Relaxed point defects in SrErAl3SiO3N4 (P63mc)

Each is one defect in a periodic cell, named by the atoms that it adds and removes. Nearby atoms may have rearranged, and its site needn't be the most stable one. Unless it was free, the lattice is the bulk crystal's, which may come from another functional.

Be in place of one Al atom (Al17BeEr6N24O18Si6Sr6, charge -1), loosely relaxed in r2SCAN:
78
Lattice="0 0 10.0354 9.0697 5.2364 0 0 10.4728 0" pbc="T T T"
N 6.068 8.853 0.004
N 4.666 11.279 0.003
N 7.466 11.252 0.005
Al 3.034 3.494 1.814
Al 1.514 6.099 1.808
Al 4.521 6.11 1.797
Al 7.569 6.112 1.807
Al 6.04 8.738 1.821
Al 1.515 11.333 1.814
Al 4.562 11.332 1.822
Al 7.547 11.342 1.822
Al 9.058 13.975 1.797
O 6.041 5.297 2.288
O 1.456 7.83 2.285
O 1.639 2.543 2.409
O 4.61 7.808 2.358
O 7.419 7.78 2.43
O 3.041 10.577 2.385
O 9.066 10.632 2.438
O 4.452 13.026 2.387
O 7.633 13.046 2.354
N 0.001 0 2.617
N 3.023 5.235 2.617
N 6.061 10.463 2.642
Er 6.058 3.506 3.816
Er 3.011 8.712 3.814
Er 9.048 8.734 3.817
Si 0.004 0.008 4.443
Si 3.018 5.227 4.443
Si 6.077 10.454 4.479
Sr 3.035 12.21 4.92
N 4.375 4.344 5.011
N 1.588 4.462 5.009
N 3.05 6.843 5.014
N 9.011 6.864 5.012
N 4.661 9.642 5.016
N 1.451 9.754 5.012
N 6.062 12.085 5.018
N 7.696 14.872 5.013
Sr 6.153 7.185 5.078
N 7.464 9.657 5.09
Sr 8.944 12.022 5.076
Al 4.516 4.346 6.827
Al 1.463 4.378 6.826
Al 3.027 6.968 6.828
Al 9.029 7.016 6.827
Al 1.518 9.626 6.828
Al 4.591 9.608 6.848
Be 7.566 9.598 6.811
Al 6.066 12.164 6.848
Al 7.573 14.838 6.828
O 1.394 2.684 7.419
O 6.041 5.112 7.395
O 1.618 7.923 7.398
O 4.455 7.897 7.378
O 7.625 7.977 7.367
O 3.05 10.356 7.404
O 9 10.355 7.365
O 4.648 13.128 7.403
O 7.478 13.138 7.38
N 0.001 0.02 7.634
N 3.006 5.226 7.634
N 6.084 10.45 7.637
Er 6.058 7.008 8.8
Er 3.036 12.209 8.826
Er 9.049 12.196 8.799
Si 6.059 10.465 9.43
Si 0.003 0.005 9.453
Si 3.02 5.229 9.453
Sr 8.925 8.804 9.748
N 3.112 3.614 10.033
N 1.581 5.977 10.022
N 4.39 6.106 10.009
N 7.711 6.122 10.022
Sr 3.024 8.732 10.003
N 1.45 11.204 10.032
Sr 6.038 13.947 10.003
N 8.995 14.09 10.01

Be in place of one Al atom (Al17BeEr6N24O18Si6Sr6, atomic moments summing to 0.7 μB), loosely relaxed in r2SCAN:
78
Lattice="0 0 10.0354 9.0697 5.2364 0 0 10.4728 0" pbc="T T T"
N 6.031 8.856 0.011
N 7.476 11.238 0.011
N 4.681 11.304 0.008
Al 3.031 3.495 1.811
Al 1.518 6.103 1.804
Al 4.528 6.106 1.794
Al 7.578 6.122 1.801
Al 6.042 8.735 1.83
Al 1.521 11.328 1.807
Al 4.567 11.34 1.829
Al 7.557 11.339 1.829
Al 9.057 13.977 1.79
O 6.054 5.295 2.276
O 1.463 7.839 2.269
O 1.629 2.544 2.388
O 4.62 7.796 2.379
O 7.425 7.785 2.439
O 3.047 10.581 2.393
O 4.445 13.03 2.405
O 7.636 13.046 2.358
O 0.007 5.406 2.457
N 0.004 0.002 2.616
N 3.025 5.237 2.616
N 6.065 10.464 2.641
Er 6.065 3.508 3.792
Er 3.016 8.715 3.791
Er 9.059 8.735 3.793
Si 0.005 0.007 4.433
Si 3.02 5.232 4.432
Si 6.075 10.455 4.464
Sr 3.032 12.205 4.927
N 1.631 4.408 5.013
N 4.424 4.429 5.012
N 2.993 6.845 5.016
N 9.036 6.86 5.016
N 4.67 9.634 5.013
N 1.44 9.737 5.015
N 6.061 12.083 5.015
N 7.697 14.882 5.018
Sr 6.097 7.115 5.077
N 7.466 9.672 5.091
Sr 8.979 12.076 5.084
Al 1.47 4.373 6.838
Al 4.523 4.36 6.84
Al 3.018 6.971 6.841
Al 9.025 7.018 6.842
Al 1.52 9.63 6.843
Be 7.571 9.604 6.825
Al 7.576 14.837 6.843
Al 4.601 9.605 6.851
Al 6.063 12.164 6.853
O 9.005 10.366 7.346
O 1.386 2.685 7.437
O 6.051 5.122 7.398
O 1.611 7.927 7.402
O 4.463 7.888 7.357
O 7.621 7.984 7.361
O 3.058 10.363 7.389
O 4.636 13.13 7.377
O 7.481 13.132 7.37
N 0.002 0.023 7.635
N 3.007 5.229 7.634
N 6.087 10.453 7.643
Er 6.061 7.012 8.803
Er 3.042 12.211 8.823
Er 9.052 12.194 8.802
Si 6.062 10.467 9.436
Si 0.008 0.006 9.45
Si 3.023 5.231 9.452
Sr 8.943 8.805 9.76
N 3.125 3.616 10.03
N 1.573 5.956 10.02
N 4.381 6.122 10.009
N 7.744 6.166 10.018
Sr 3.069 8.746 10.008
N 1.476 11.16 10.028
Sr 6.053 13.922 10.015
N 8.941 14.095 10.006

Ge in place of one Al atom (Al17Er6GeN24O18Si6Sr6, charge +1), loosely relaxed in r2SCAN:
78
Lattice="0 0 10.0354 9.0697 5.2364 0 0 10.4728 0" pbc="T T T"
N 4.556 5.789 0.002
N 1.778 6.293 0
N 5.796 8.861 0.002
N 1.55 10.996 0.004
N 7.591 11.043 0.001
N 8.749 14.12 0.012
Al 2.961 3.508 1.809
Al 4.569 6.033 1.817
Al 1.573 6.175 1.816
Al 7.623 6.18 1.812
Al 5.981 8.734 1.821
Al 1.557 11.261 1.817
Al 7.607 11.274 1.821
Al 4.597 11.411 1.808
Al 8.993 13.985 1.822
O 4.437 2.643 2.342
O 1.59 2.494 2.386
O 0.09 5.33 2.376
O 6.134 5.359 2.389
O 4.595 7.737 2.372
O 1.38 7.866 2.396
O 7.436 7.871 2.399
O 3.121 10.597 2.404
O 7.641 12.96 2.418
N 0.01 0.008 2.628
N 3.03 5.236 2.629
N 6.063 10.474 2.629
Er 0.049 3.47 3.785
Er 6.047 3.492 3.806
Er 3.041 8.722 3.806
Si 0.007 0.006 4.441
Si 3.03 5.234 4.446
Si 6.018 10.486 4.426
Sr 3.009 1.743 4.937
Sr 6.052 6.913 4.901
Sr 0.054 7.073 4.892
N 1.781 4.184 5.019
N 4.558 4.671 5.019
N 2.752 6.84 5.02
N 8.812 6.852 5.016
N 4.846 9.382 5.02
N 1.529 9.894 5.013
N 7.605 9.964 5
N 5.73 12.068 5.019
N 7.812 14.686 5.013
Al 1.588 4.29 6.83
Al 4.565 4.448 6.836
Al 2.941 6.97 6.839
Al 9.011 6.96 6.827
Al 4.569 9.518 6.819
Al 1.545 9.68 6.832
Ge 7.566 9.712 6.79
Al 5.954 12.242 6.822
Al 7.611 14.78 6.832
O 1.37 2.614 7.415
O 4.592 2.752 7.417
O 0.079 5.123 7.415
O 6.127 5.14 7.397
O 4.387 7.852 7.433
O 1.565 7.981 7.398
O 7.608 7.988 7.375
O 3.113 10.386 7.369
O 7.426 13.078 7.385
N 0.004 0.005 7.646
N 3.02 5.24 7.647
N 6.058 10.474 7.637
Er 3.013 1.742 8.837
Er 6.041 6.96 8.849
Er 0.006 7.032 8.851
Si 0.004 0.008 9.467
Si 3.02 5.239 9.464
Si 6.068 10.467 9.496
Sr 0.012 3.511 10.003
Sr 6.024 3.477 9.967
N 2.74 3.633 10.033
N 7.848 6.322 10.033
Sr 3.06 8.725 9.96
N 4.802 11.5 10.02

Ge in place of one Al atom (Al17Er6GeN24O18Si6Sr6, charge -1), loosely relaxed in r2SCAN:
78
Lattice="0 0 10.0354 9.0697 5.2364 0 0 10.4728 0" pbc="T T T"
N 3.114 3.607 0.002
N 4.377 6.114 0.001
N 5.865 8.868 0.028
N 7.516 11.145 0.013
N 4.725 11.45 0.051
Al 3.019 3.495 1.819
Al 1.544 6.104 1.797
Al 4.551 6.077 1.806
Al 7.617 6.142 1.786
Al 6.024 8.724 1.848
Al 1.536 11.293 1.793
Al 7.587 11.309 1.837
Al 9.034 13.978 1.778
Al 4.572 11.373 1.876
O 1.53 2.571 2.217
O 6.101 5.256 2.201
O 1.484 7.858 2.194
O 7.693 12.994 2.441
O 4.392 2.575 2.497
O 0.051 5.371 2.463
O 4.662 7.733 2.465
O 7.438 7.797 2.457
O 3.055 10.619 2.467
N 3.043 5.235 2.63
N 0.017 10.46 2.627
N 6.081 10.458 2.649
Er 0.08 3.444 3.839
Er 6.073 3.544 3.82
Er 2.988 8.677 3.817
Si 3.063 5.225 4.464
Si 0.032 10.45 4.462
Si 6.072 10.458 4.467
Sr 9.021 12.235 4.941
N 0.307 1.577 5.015
N 1.851 4.139 5.008
N 4.59 4.672 5.036
N 2.809 6.825 5.046
Sr 5.988 7.028 4.977
N 1.309 9.452 5.042
N 4.687 9.589 4.983
N 6.028 12.09 4.992
Sr 3.06 12.183 4.979
N 7.614 4.583 5.051
N 7.51 9.688 5.086
Al 1.544 4.432 6.803
Al 4.546 4.39 6.848
Al 9.019 6.954 6.81
Al 4.511 9.595 6.797
Al 6.004 12.212 6.807
Al 7.547 4.394 6.876
Al 2.906 6.966 6.886
Al 1.507 9.633 6.857
O 0.494 5.837 6.971
O 7.315 7.436 7.011
Ge 7.644 9.546 7.001
O 3.021 10.524 7.21
O 4.522 2.645 7.264
O 4.404 7.901 7.357
O 7.43 13.132 7.363
O 1.187 2.812 7.582
N 0.01 10.471 7.649
O 6.035 4.953 7.651
N 3.076 5.22 7.661
O 1.776 8.103 7.709
N 5.924 10.513 7.666
Er 6.035 7.001 8.801
Er 3.038 12.208 8.82
Er 9.052 12.231 8.782
Si 0.009 0.016 9.449
Si 3.032 5.22 9.451
Si 6.023 10.486 9.492
Sr 6.011 3.495 9.938
Sr 0.037 3.561 9.98
N 1.573 5.948 10.013
N 7.855 6.338 10.014
Sr 3.047 8.643 9.957
N 1.552 11.01 10.022
N 8.753 14.133 10.022

Ge in place of one Al atom (Al17Er6GeN24O18Si6Sr6, atomic moments summing to 0.7 μB), loosely relaxed in r2SCAN:
78
Lattice="0 0 10.0354 9.0697 5.2364 0 0 10.4728 0" pbc="T T T"
N 4.498 5.91 0.003
N 5.812 8.869 0.015
N 7.564 11.076 0.007
N 4.773 11.498 0.015
Al 2.984 3.503 1.817
Al 4.575 6.046 1.816
Al 1.571 6.153 1.808
Al 7.635 6.168 1.793
Al 6.003 8.732 1.832
Al 1.556 11.265 1.803
Al 7.607 11.286 1.832
Al 4.596 11.4 1.84
Al 9.011 13.982 1.798
O 1.559 2.523 2.299
O 6.138 5.308 2.299
O 1.442 7.876 2.278
O 4.422 2.622 2.406
O 0.087 5.342 2.398
O 4.638 7.726 2.415
O 7.435 7.834 2.437
O 7.682 12.967 2.444
O 3.1 10.626 2.456
N 3.044 5.239 2.635
N 0.017 10.467 2.625
N 6.078 10.465 2.644
Er 0.093 3.48 3.81
Er 6.052 3.522 3.812
Er 3.019 8.666 3.806
Si 0.03 10.46 4.444
Si 3.057 5.227 4.462
Si 6.045 10.464 4.452
Sr 6.148 7.002 4.911
Sr 3.013 12.113 4.936
N 0.02 1.61 4.994
N 1.873 4.103 5.017
N 4.612 4.743 5.032
N 2.701 6.815 5.045
N 4.768 9.456 5.003
N 1.458 9.695 5.013
N 5.844 12.078 4.999
Sr 9.04 12.287 5.025
N 7.725 14.842 5.039
N 7.566 9.83 5.052
Al 1.577 4.358 6.807
Al 4.559 4.434 6.84
Al 8.984 6.959 6.817
Al 4.545 9.554 6.81
Al 1.526 9.662 6.839
Al 5.959 12.23 6.811
Al 2.929 6.973 6.863
Ge 7.618 9.645 6.911
Al 7.582 14.809 6.868
O 0.228 5.494 7.127
O 7.354 7.653 7.097
O 4.546 2.709 7.344
O 3.069 10.464 7.283
O 7.435 13.084 7.35
O 4.353 7.899 7.444
O 1.631 8.026 7.519
N 0.009 0.006 7.646
O 1.185 2.761 7.552
O 6.088 5.013 7.561
N 3.046 5.237 7.655
N 5.986 10.505 7.651
Er 6.042 6.987 8.826
Er 3.023 12.211 8.829
Er 9.052 12.255 8.83
Si 0.01 0.017 9.46
Si 3.028 5.23 9.459
Si 6.046 10.48 9.495
Sr 0.074 3.537 10.029
Sr 5.989 3.538 9.962
N 2.883 3.614 10.033
N 1.695 6.165 10.017
N 7.868 6.353 10.018
Sr 3.04 8.643 9.95
N 1.566 10.984 10.028
N 8.734 14.134 10.031
